Relaxed structures: Pnma NiSi(111) on C2/m Ni3Sn4(001)

2 cells of NiSi(111) on 3 of Ni3Sn4(001), with [01-1] along [1-10]; the film is strained by +0.4% and −3.5% in the plane and +1.3% along its normal. The learned potential PET-MAD placed the film on the substrate, for up to three pairs of terminations. DFT then relaxed up to 6 Å on each side of the interface, with the rest of the substrate held and the rest of the film rigid, and the same atoms of each slab alone.

The strained slab of Pnma NiSi(111) alone (40 Ni and 40 Si atoms), relaxed in r2SCAN+rVV10:
80
Lattice="2.0203 6.0676 0 -10.1015 6.0676 0 0 0 25.6" pbc="T T F"
Ni -6.242 4.787 7.016
Ni -0.202 4.763 7.018
Ni -5.479 8.695 7.339
Ni -1.447 2.598 7.36
Si -3.64 2.804 7.711
Si -7.675 8.843 7.713
Si -7.996 5.574 8.047
Si -1.938 5.584 8.05
Si -5.539 6.617 8.054
Si 0.526 6.583 8.052
Ni -9.393 7.328 8.132
Ni -3.329 7.345 8.127
Ni -4.114 4.917 8.447
Ni -8.151 10.961 8.443
Si 0.185 3.41 8.681
Si -3.857 9.492 8.679
Ni -2.135 3.691 9.399
Ni -6.176 9.748 9.402
Ni -7.202 7.337 9.531
Ni -1.133 7.343 9.515
Si -9.449 7.559 10.347
Si -3.384 7.559 10.342
Ni -5.183 6.145 10.53
Ni 0.878 6.142 10.528
Si -3.835 4.366 10.692
Si -7.453 5.424 10.731
Si -1.388 5.433 10.728
Si -7.878 10.43 10.691
Ni -6.089 3.657 10.936
Ni -0.031 3.658 10.937
Si -1.799 2.188 11.13
Si -5.838 8.255 11.134
Ni -8.073 8.483 11.873
Ni -2.011 8.484 11.871
Ni -9.145 6.081 12.134
Ni -3.083 6.082 12.132
Si -5.33 6.311 12.845
Si 0.731 6.311 12.845
Ni -7.095 4.857 13.072
Ni -1.034 4.857 13.072
Si 0.33 3.114 13.224
Si -3.71 9.182 13.224
Si -3.302 4.13 13.283
Si -7.343 10.197 13.283
Ni -1.934 2.39 13.436
Ni -5.974 8.458 13.436
Si -7.74 7.004 13.662
Si -1.68 7.004 13.662
Ni 0.12 1.156 14.376
Ni -3.921 7.223 14.376
Ni -5.003 4.819 14.63
Ni 1.058 4.819 14.63
Si -7.251 5.002 15.363
Si -1.19 5.002 15.363
Ni -2.947 3.559 15.538
Ni -6.987 9.627 15.538
Si -1.587 1.791 15.743
Si -5.627 7.858 15.743
Si 0.84 2.898 15.852
Ni -7.905 7.169 15.938
Ni -1.844 7.169 15.938
Si -3.201 8.966 15.852
Si -3.599 5.698 16.175
Si -7.64 11.766 16.175
Ni -5.876 5.904 16.887
Ni 0.185 5.904 16.887
Ni -0.92 3.516 17.206
Ni -4.961 9.584 17.206
Si -3.105 3.612 17.905
Si -7.146 9.68 17.905
Ni -9.019 8.336 18.082
Ni -2.958 8.336 18.082
Si -7.519 6.706 18.317
Si -1.458 6.706 18.317
Si -1.156 1.541 18.375
Ni -9.713 5.881 18.393
Ni -3.652 5.881 18.393
Si -5.196 7.608 18.375
Si -5.357 4.422 18.623
Si 0.704 4.422 18.623

The interface (67 Ni, 40 Si and 36 Sn atoms), relaxed in r2SCAN+rVV10:
143
Lattice="2.0203 6.0676 0 -10.1015 6.0676 0 0 0 40.32" pbc="T T F"
Sn -2.021 2.15 7.064
Sn -8.082 8.218 7.064
Sn -4.041 8.218 7.064
Ni 0 0.564 7.152
Ni -6.061 6.631 7.152
Ni -2.021 6.631 7.152
Sn -8.083 5.04 7.524
Sn -4.042 5.04 7.524
Sn -0.002 5.04 7.524
Ni -4.042 2.737 8.573
Ni -0.001 2.737 8.573
Ni -6.062 8.804 8.573
Sn 0 0.365 9.599
Sn -6.061 6.432 9.599
Sn -2.02 6.432 9.599
Sn -2.021 3.193 10.122
Sn -8.082 9.261 10.122
Sn -4.041 9.261 10.122
Ni -8.081 4.867 10.289
Ni -4.04 4.867 10.289
Ni 0 4.867 10.289
Ni -6.061 5.277 11.922
Ni -2.02 5.277 11.922
Ni -8.081 11.344 11.922
Sn -8.081 6.983 12.038
Sn -4.041 6.983 12.038
Sn 0 6.983 12.038
Sn -4.041 3.708 12.669
Sn 0 3.708 12.669
Sn -6.061 9.775 12.669
Ni 0 1.363 13.611
Ni -6.061 7.43 13.611
Ni -2.02 7.43 13.611
Sn -6.061 5.085 14.552
Sn -2.02 5.085 14.552
Sn -8.081 11.153 14.552
Sn -2.02 1.81 15.184
Sn -8.081 7.878 15.184
Sn -4.041 7.878 15.184
Ni -4.041 3.517 15.299
Ni 0 3.517 15.299
Ni -6.061 9.584 15.299
Ni -6.07 3.889 16.927
Ni -2.035 3.934 16.97
Sn -8.027 5.611 17.035
Sn -4.089 5.606 17.045
Sn -0.008 5.6 17.011
Ni -8.053 10.005 16.956
Sn 0.015 2.388 17.614
Sn -1.985 8.357 17.604
Sn -6.09 8.452 17.796
Ni 0.02 0.059 18.514
Ni -2.068 6.047 18.558
Ni -6.039 6.07 18.725
Sn -5.891 3.625 19.508
Sn -2.05 3.716 19.595
Sn -8.172 9.929 19.622
Sn 0.067 6.481 20.045
Sn -8.136 6.578 20.069
Ni 0.049 2.142 20.203
Sn -4.071 6.599 20.226
Ni -1.933 8.077 20.225
Ni -6.048 8.632 20.657
Ni -6.283 5.245 21.35
Ni -0.245 4.317 21.413
Si -6.443 10.632 22.019
Si -2.435 4.743 22.095
Ni -8.217 9.15 22.215
Ni -4.262 3.343 22.288
Si -0.86 7.619 22.343
Si -0.445 2.305 22.444
Si -4.431 8.819 22.358
Si -6.8 7.407 22.469
Ni -9.102 6.712 22.639
Ni -3.054 6.937 22.608
Si 1.235 5.304 22.79
Si -4.768 5.472 22.963
Ni -0.986 5.634 23.553
Ni -7.091 5.524 23.656
Ni -2.066 3.194 23.811
Ni -6.136 9.197 23.844
Si -4.343 3.409 24.541
Si -8.396 9.439 24.512
Ni -0.056 1.931 24.795
Ni -4.099 8.006 24.759
Si -8.803 6.23 24.935
Si -2.723 6.248 24.903
Si -6.372 7.287 25.041
Si -0.291 7.325 25.003
Ni 1.06 5.531 25.131
Ni -5.001 5.533 25.219
Si -0.69 4.091 25.37
Si -4.751 10.125 25.405
Ni -2.944 4.299 26.094
Ni -7.018 10.348 26.106
Ni -8.087 7.962 26.371
Ni -2.016 7.962 26.358
Si -0.221 2.118 27.088
Si -4.262 8.186 27.088
Ni -6.027 6.732 27.315
Ni 0.034 6.732 27.315
Si -4.662 4.989 27.467
Si 1.399 4.989 27.467
Si -8.295 6.005 27.526
Si -2.234 6.005 27.526
Ni -6.926 4.266 27.679
Ni -0.865 4.266 27.679
Si -2.632 2.811 27.905
Si -6.672 8.879 27.905
Ni -4.868 3.024 28.602
Ni -8.909 9.091 28.602
Ni 0.113 0.628 28.871
Ni -3.927 6.695 28.871
Si -6.171 6.901 29.601
Si -0.11 6.901 29.601
Ni -7.941 5.448 29.808
Ni -1.88 5.448 29.808
Si -0.51 3.683 29.976
Si -4.131 4.75 30.043
Si -4.55 9.75 29.976
Si -8.171 10.818 30.043
Ni -2.777 2.973 30.207
Ni -6.817 9.041 30.207
Si -8.592 7.594 30.4
Si -2.531 7.594 30.4
Ni -0.726 1.742 31.13
Ni -4.767 7.81 31.13
Ni -5.829 5.399 31.354
Ni 0.231 5.399 31.354
Si -8.047 5.598 32.171
Si -1.986 5.598 32.171
Ni -3.824 4.243 32.299
Ni -7.865 10.31 32.299
Si 0.019 3.476 32.588
Ni -8.562 7.855 32.61
Ni -2.501 7.855 32.61
Si -4.021 9.543 32.588
Si -2.274 2.726 32.695
Si -6.314 8.794 32.695
Si -0.206 0.315 32.937
Si -4.247 6.383 32.937
Ni -6.42 6.698 33.293
Ni -0.359 6.698 33.293

The strained slab of Pnma NiSi(111) alone (40 Ni and 40 Si atoms), relaxed in r2SCAN+rVV10:
80
Lattice="2.0203 6.0676 0 -10.1015 6.0676 0 0 0 25.6" pbc="T T F"
Ni -6.552 4.219 6.986
Ni -0.491 4.219 6.987
Si -2.666 4.556 7.285
Si -6.706 10.624 7.285
Si -0.537 2.129 7.605
Si -4.578 8.197 7.605
Ni -4.387 3.057 7.699
Si -6.905 7.448 7.688
Si -0.844 7.448 7.687
Ni -8.428 9.125 7.699
Ni -9.108 6.674 7.989
Ni -3.047 6.674 7.989
Si -4.892 5.315 8.078
Si 1.169 5.315 8.078
Ni -7.101 5.535 8.926
Ni -1.04 5.535 8.926
Ni -2.097 3.129 9.117
Ni -6.138 9.196 9.117
Si -4.338 3.359 9.89
Si -8.379 9.427 9.891
Ni -0.05 1.915 10.081
Ni -4.091 7.982 10.081
Si -8.799 6.203 10.238
Si -2.738 6.203 10.238
Si -6.363 7.268 10.3
Si -0.302 7.268 10.3
Ni -4.993 5.504 10.456
Ni 1.068 5.504 10.456
Si -0.703 4.043 10.682
Si -4.743 10.11 10.682
Ni -2.952 4.265 11.426
Ni -6.992 10.332 11.426
Ni -8.061 7.932 11.682
Ni -2 7.932 11.682
Si -0.209 2.099 12.395
Si -4.25 8.167 12.395
Ni -6.014 6.713 12.622
Ni 0.047 6.713 12.622
Si -4.65 4.971 12.774
Si 1.411 4.971 12.774
Si -8.282 5.986 12.832
Si -2.221 5.986 12.832
Ni -6.914 4.247 12.986
Ni -0.853 4.247 12.986
Si -2.619 2.792 13.212
Si -6.66 8.86 13.212
Ni -4.856 3.005 13.909
Ni -8.896 9.072 13.909
Ni 0.126 0.609 14.178
Ni -3.915 6.676 14.178
Si -6.159 6.882 14.908
Si -0.098 6.882 14.908
Ni -7.929 5.43 15.115
Ni -1.868 5.43 15.115
Si -0.497 3.664 15.283
Si -4.118 4.731 15.35
Si -4.538 9.732 15.283
Si -8.159 10.799 15.35
Ni -2.764 2.954 15.514
Ni -6.805 9.022 15.514
Si -8.579 7.575 15.707
Si -2.518 7.575 15.707
Ni -0.714 1.724 16.437
Ni -4.755 7.791 16.437
Ni -5.817 5.38 16.661
Ni 0.244 5.38 16.661
Si -8.034 5.579 17.478
Si -1.973 5.579 17.478
Ni -3.812 4.224 17.606
Ni -7.852 10.292 17.606
Si 0.032 3.457 17.895
Ni -8.55 7.837 17.916
Ni -2.489 7.837 17.916
Si -4.009 9.524 17.895
Si -2.261 2.707 18.002
Si -6.302 8.775 18.002
Si -0.194 0.296 18.244
Si -4.234 6.364 18.244
Ni -6.407 6.679 18.6
Ni -0.346 6.679 18.6

The interface (67 Ni, 40 Si and 36 Sn atoms), relaxed in r2SCAN+rVV10:
143
Lattice="2.0203 6.0676 0 -10.1015 6.0676 0 0 0 40.32" pbc="T T F"
Ni 0 0.564 6.944
Sn -2.021 2.15 6.857
Ni -6.061 6.631 6.944
Ni -2.021 6.631 6.944
Sn -8.082 8.218 6.857
Sn -4.041 8.218 6.857
Sn -8.083 5.04 7.316
Sn -4.042 5.04 7.316
Sn -0.002 5.04 7.316
Ni -4.042 2.737 8.366
Ni -0.001 2.737 8.366
Ni -6.062 8.804 8.366
Sn 0 0.365 9.391
Sn -6.061 6.432 9.391
Sn -2.02 6.432 9.391
Sn -2.021 3.193 9.915
Sn -8.082 9.261 9.915
Sn -4.041 9.261 9.915
Ni -8.081 4.867 10.082
Ni -4.04 4.867 10.082
Ni 0 4.867 10.082
Ni -6.061 5.277 11.715
Ni -2.02 5.277 11.715
Ni -8.081 11.344 11.715
Sn -8.081 6.983 11.83
Sn -4.041 6.983 11.83
Sn 0 6.983 11.83
Sn -4.041 3.708 12.462
Sn 0 3.708 12.462
Sn -6.061 9.775 12.462
Ni 0 1.363 13.403
Ni -6.061 7.43 13.403
Ni -2.02 7.43 13.403
Sn -6.061 5.085 14.344
Sn -2.02 5.085 14.344
Sn -8.081 11.153 14.344
Sn -2.02 1.81 14.976
Sn -8.081 7.878 14.976
Sn -4.041 7.878 14.976
Ni -4.041 3.517 15.091
Ni 0 3.517 15.091
Ni -6.061 9.584 15.091
Ni -2.013 3.894 16.73
Ni -6.029 3.929 16.787
Sn -8.083 5.58 16.821
Sn -4.016 5.603 16.817
Sn 0.01 5.608 16.813
Ni -8.109 9.967 16.754
Sn -6.075 8.452 17.377
Sn 0.009 2.368 17.545
Sn -2.03 8.407 17.481
Ni -6.046 6.098 18.324
Ni -1.988 6.079 18.385
Ni -8.063 12.092 18.376
Sn -2.138 3.775 19.303
Sn -5.958 3.835 19.501
Sn -8.054 9.839 19.651
Sn -8.116 6.636 19.819
Ni -6.015 8.194 19.837
Sn 0.046 6.35 19.922
Sn -3.944 6.721 19.888
Ni -0.104 2.18 20.296
Ni -3.887 3.166 21.112
Si -1.704 2.838 21.789
Si -5.689 9.026 21.834
Ni 0.133 4.294 21.944
Ni -5.893 4.393 22.138
Si -3.663 5.114 22.192
Si -7.299 6.132 22.218
Si -1.328 6.037 22.262
Ni -5.064 6.87 22.349
Si -7.797 10.973 22.299
Ni -0.988 0.717 22.419
Si -9.231 8.189 22.468
Si -3.284 8.277 22.624
Ni -3.093 1.924 23.329
Ni -7.11 8.058 23.392
Ni -1.983 4.305 23.606
Ni -6.039 10.456 23.588
Si 0.284 4.129 24.243
Si -5.78 4.124 24.36
Ni -4.02 5.581 24.541
Ni -8.057 11.682 24.568
Si -1.355 1.301 24.676
Si -5.377 7.35 24.674
Si -7.809 6.312 24.795
Si -1.751 6.257 24.803
Ni -3.106 8.037 24.94
Ni -9.203 8.068 24.897
Si -3.373 3.424 25.161
Si -7.429 9.524 25.16
Ni -1.104 3.234 25.869
Ni -5.165 9.295 25.869
Ni -6.097 5.633 26.144
Ni -0.03 5.629 26.13
Si -3.856 5.402 26.837
Si -7.894 11.472 26.848
Ni -8.149 6.859 27.084
Ni -2.088 6.859 27.084
Si 0.588 2.534 27.236
Si -3.453 8.602 27.236
Si -1.84 1.519 27.295
Si -5.881 7.586 27.295
Ni -3.209 3.258 27.448
Ni -7.25 9.326 27.448
Si -7.504 4.712 27.674
Si -1.443 4.712 27.674
Ni -5.265 4.499 28.374
Ni 0.796 4.499 28.374
Ni -0.141 0.831 28.648
Ni -4.182 6.899 28.648
Si -8.007 6.684 29.371
Si -1.946 6.684 29.371
Ni -2.196 2.074 29.572
Ni -6.237 8.142 29.572
Si 0.051 2.781 29.819
Si -3.563 3.854 29.761
Si -3.989 8.849 29.819
Si -7.604 9.922 29.761
Ni -7.362 4.557 29.971
Ni -1.301 4.557 29.971
Si -5.566 5.972 30.171
Si 0.495 5.972 30.171
Ni -9.381 5.777 30.948
Ni -3.32 5.777 30.948
Ni -8.342 8.194 31.097
Ni -2.282 8.194 31.097
Si -1.986 1.877 31.837
Si -6.027 7.944 31.837
Ni -0.216 3.346 32.068
Ni -4.256 9.414 32.068
Si -4.09 4.031 32.415
Si -7.702 5.057 32.397
Si -1.641 5.057 32.397
Ni -5.49 5.793 32.404
Ni 0.571 5.793 32.404
Si -8.131 10.099 32.415
Si 0.288 1.214 32.759
Si -3.753 7.282 32.759
Ni -7.63 7.114 33.177
Ni -1.569 7.114 33.177
Ni -2.356 3.258 33.495
Ni -6.396 9.325 33.495

The strained slab of Pnma NiSi(111) alone (40 Ni and 40 Si atoms), relaxed in r2SCAN+rVV10:
80
Lattice="2.0203 6.0676 0 -10.1015 6.0676 0 0 0 25.6" pbc="T T F"
Si -1.45 2.884 6.947
Si -5.491 8.951 6.947
Ni -5.839 4.38 7.248
Ni 0.222 4.38 7.248
Si -7.379 6.08 7.239
Si -1.318 6.08 7.238
Si -3.668 5.159 7.303
Si -7.708 11.226 7.303
Ni -1.092 0.744 7.538
Ni -5.133 6.812 7.538
Si -9.314 8.182 7.683
Si -3.253 8.183 7.683
Ni -3.092 1.984 8.397
Ni -7.133 8.052 8.397
Ni -2.003 4.368 8.703
Ni -6.043 10.436 8.703
Si -5.783 4.141 9.447
Si 0.278 4.141 9.447
Ni -4.03 5.615 9.679
Ni -8.07 11.683 9.679
Si -1.346 1.34 9.757
Si -5.386 7.407 9.757
Si -7.807 6.311 9.864
Si -1.746 6.311 9.864
Ni -9.168 8.073 10.061
Ni -3.107 8.073 10.061
Si -3.367 3.454 10.244
Si -7.407 9.521 10.244
Ni -1.121 3.258 10.993
Ni -5.161 9.326 10.993
Ni -6.108 5.668 11.239
Ni -0.047 5.668 11.239
Si -3.86 5.428 11.95
Si -7.901 11.496 11.95
Ni -8.152 6.884 12.195
Ni -2.091 6.884 12.195
Si 0.585 2.559 12.347
Si -3.456 8.626 12.347
Si -1.844 1.544 12.406
Si -5.884 7.611 12.406
Ni -3.212 3.283 12.559
Ni -7.253 9.35 12.559
Si -7.507 4.737 12.785
Si -1.446 4.737 12.785
Ni -5.268 4.524 13.485
Ni 0.792 4.524 13.485
Ni -0.144 0.856 13.758
Ni -4.185 6.923 13.758
Si -8.011 6.709 14.482
Si -1.95 6.709 14.482
Ni -2.2 2.099 14.682
Ni -6.24 8.167 14.682
Si 0.048 2.806 14.93
Si -3.566 3.879 14.872
Si -3.993 8.873 14.93
Si -7.607 9.947 14.872
Ni -7.365 4.582 15.082
Ni -1.304 4.582 15.082
Si -5.569 5.997 15.282
Si 0.492 5.997 15.282
Ni -9.385 5.802 16.059
Ni -3.324 5.802 16.059
Ni -8.346 8.219 16.208
Ni -2.285 8.219 16.208
Si -1.99 1.901 16.948
Si -6.03 7.969 16.948
Ni -0.219 3.371 17.179
Ni -4.259 9.438 17.179
Si -4.093 4.056 17.526
Si -7.705 5.082 17.508
Si -1.644 5.082 17.508
Ni -5.493 5.817 17.514
Ni 0.568 5.817 17.514
Si -8.134 10.123 17.526
Si 0.284 1.239 17.87
Si -3.756 7.306 17.87
Ni -7.633 7.139 18.287
Ni -1.572 7.139 18.287
Ni -2.359 3.282 18.606
Ni -6.399 9.35 18.606
